Relaxed surfaces of PtNiSn (P63/mmc)

Miller indices refer to the conventional cell with roughly a = 4.3 Å, c = 5.5 Å. A slab's termination, or an adsorbate's site, needn't be the most stable one. Unless it was free, the lattice is the bulk crystal's, which may come from another functional.

A (0001) slab (6 Ni, 6 Pt and 6 Sn atoms), relaxed in r2SCAN with the first 6 atoms held:
18
Lattice="4.3612 0 0 -2.1806 3.7769 0 0 0 29.4644" pbc="T T F"
Pt 0 0 12.662
Sn 2.181 1.259 14.042
Ni 0 2.518 14.042
Pt 0 0 15.422
Ni 2.181 1.259 16.803
Sn 0 2.518 16.803
Sn 0 0 7.188
Pt 0 2.518 8.215
Ni 2.181 1.259 8.91
Pt 0 0 9.889
Sn 0 2.518 11.052
Ni 2.181 1.259 11.372
Pt 0 0 18.23
Sn 2.181 1.259 19.48
Ni 0 2.518 19.626
Pt 0 0 21.092
Ni 2.181 1.259 22.028
Sn 0 2.518 22.333

A (11-20) slab (10 Ni, 10 Pt and 10 Sn atoms), relaxed in r2SCAN:
30
Lattice="5.5216 0 0 0 7.5538 0 0 0 23.0024" pbc="T T F"
Sn 1.38 2.384 6.939
Sn 4.141 5.169 6.939
Ni 4.141 2.58 7.213
Ni 1.38 4.974 7.213
Pt 0 0 7.354
Pt 2.761 0 7.354
Sn 4.141 1.249 9.333
Ni 1.38 1.351 9.348
Pt 0 3.777 9.308
Pt 2.761 3.777 9.308
Ni 4.141 6.203 9.348
Sn 1.38 6.305 9.333
Pt 0 0 11.501
Pt 2.761 0 11.501
Ni 4.141 2.496 11.501
Sn 1.38 2.558 11.501
Sn 4.141 4.996 11.501
Ni 1.38 5.057 11.501
Sn 4.141 1.249 13.669
Ni 1.38 1.351 13.655
Pt 0 3.777 13.694
Pt 2.761 3.777 13.694
Ni 4.141 6.203 13.655
Sn 1.38 6.305 13.669
Pt 0 0 15.648
Pt 2.761 0 15.648
Ni 4.141 2.58 15.79
Ni 1.38 4.974 15.79
Sn 1.38 2.384 16.064
Sn 4.141 5.169 16.064
